Relaxed structures from a DFT study of C2H4 adsorbed on Cu(111)

They can include metastable forms and reference structures, such as a clean host or a free molecule. Learned potentials proposed many of the starting structures, and made any amorphous part.

A slab (C2Cu64H4), relaxed in rev-vdW-DF2 with the first 32 atoms held:
70
Lattice="10.2041 0 0 -5.102 8.837 0 0 0 22.5" pbc="T T F"
Cu 1.276 0.736 6
Cu 3.826 0.736 6
Cu 6.378 0.736 6
Cu 8.929 0.736 6
Cu 0 2.946 6
Cu 2.551 2.946 6
Cu 5.102 2.946 6
Cu 7.653 2.946 6
Cu -1.276 5.155 6
Cu 1.275 5.155 6
Cu 3.826 5.155 6
Cu 6.378 5.155 6
Cu -2.551 7.364 6
Cu 0 7.364 6
Cu 2.551 7.364 6
Cu 5.102 7.364 6
Cu 0 0 8.083
Cu 2.551 0 8.083
Cu 5.102 0 8.083
Cu 7.653 0 8.083
Cu -1.276 2.209 8.083
Cu 1.275 2.209 8.083
Cu 3.826 2.209 8.083
Cu 6.378 2.209 8.083
Cu -2.551 4.418 8.083
Cu 0 4.418 8.083
Cu 2.551 4.418 8.083
Cu 5.102 4.418 8.083
Cu -3.827 6.628 8.083
Cu -1.276 6.628 8.083
Cu 1.276 6.628 8.083
Cu 3.826 6.628 8.083
Cu -0.033 1.492 10.142
Cu 2.517 1.495 10.144
Cu 5.068 1.491 10.141
Cu 7.619 1.491 10.143
Cu -1.309 3.702 10.149
Cu 1.243 3.7 10.141
Cu 3.791 3.702 10.142
Cu 6.343 3.701 10.148
Cu -2.584 5.913 10.147
Cu -0.033 5.911 10.143
Cu 5.068 5.91 10.141
Cu -3.858 8.125 10.137
Cu -1.311 8.126 10.137
Cu 2.515 5.936 10.183
Cu 1.261 8.108 10.182
Cu 3.772 8.11 10.18
Cu 1.236 0.764 12.206
Cu 3.782 0.764 12.204
Cu 6.33 0.778 12.188
Cu 8.895 0.779 12.184
Cu -0.042 2.97 12.211
Cu 2.51 2.967 12.205
Cu 5.06 2.97 12.21
Cu 7.61 2.977 12.21
Cu -1.322 5.176 12.212
Cu 1.218 5.165 12.183
Cu 3.798 5.167 12.186
Cu 6.342 5.176 12.209
Cu -2.593 7.391 12.211
Cu -0.079 7.385 12.176
Cu 5.096 7.386 12.175
Cu 2.51 7.387 12.419
C 2.578 6.691 14.553
C 2.436 8.059 14.556
H 1.713 6.036 14.676
H 3.56 6.228 14.678
H 1.454 8.521 14.683
H 3.301 8.713 14.684

A slab (C2Cu64H4), relaxed in rev-vdW-DF2 with the first 32 atoms held:
70
Lattice="10.2041 0 0 -5.102 8.837 0 0 0 22.5" pbc="T T F"
Cu 1.276 0.736 6
Cu 3.826 0.736 6
Cu 6.378 0.736 6
Cu 8.929 0.736 6
Cu 0 2.946 6
Cu 2.551 2.946 6
Cu 5.102 2.946 6
Cu 7.653 2.946 6
Cu -1.276 5.155 6
Cu 1.275 5.155 6
Cu 3.826 5.155 6
Cu 6.378 5.155 6
Cu -2.551 7.364 6
Cu 0 7.364 6
Cu 2.551 7.364 6
Cu 5.102 7.364 6
Cu 0 0 8.083
Cu 2.551 0 8.083
Cu 5.102 0 8.083
Cu 7.653 0 8.083
Cu -1.276 2.209 8.083
Cu 1.275 2.209 8.083
Cu 3.826 2.209 8.083
Cu 6.378 2.209 8.083
Cu -2.551 4.418 8.083
Cu 0 4.418 8.083
Cu 2.551 4.418 8.083
Cu 5.102 4.418 8.083
Cu -3.827 6.628 8.083
Cu -1.276 6.628 8.083
Cu 1.276 6.628 8.083
Cu 3.826 6.628 8.083
Cu 2.516 1.493 10.142
Cu 5.067 1.495 10.147
Cu 7.618 1.494 10.142
Cu 3.792 3.704 10.142
Cu 6.343 3.705 10.14
Cu -2.587 5.91 10.141
Cu -0.035 5.912 10.142
Cu 2.522 5.912 10.139
Cu 5.068 5.911 10.144
Cu -3.863 8.121 10.142
Cu -1.311 8.12 10.147
Cu 1.241 8.121 10.15
Cu 3.794 8.116 10.139
Cu -0.037 1.516 10.18
Cu -1.289 3.691 10.184
Cu 1.221 3.693 10.18
Cu 1.242 0.747 12.187
Cu 8.864 0.734 12.176
Cu 3.788 0.759 12.208
Cu 6.328 0.761 12.213
Cu 2.528 2.97 12.185
Cu 5.058 2.972 12.211
Cu 7.587 2.965 12.186
Cu -1.323 5.203 12.186
Cu 1.247 5.214 12.175
Cu 3.787 5.181 12.207
Cu 6.332 5.182 12.203
Cu -2.596 7.39 12.21
Cu -0.045 7.397 12.212
Cu 2.509 7.389 12.214
Cu 5.06 7.386 12.206
Cu -0.046 2.974 12.415
C -0.622 3.357 14.547
C 0.53 2.607 14.551
H 0.493 1.523 14.68
H -1.599 2.886 14.674
H 1.507 3.079 14.675
H -0.585 4.442 14.668
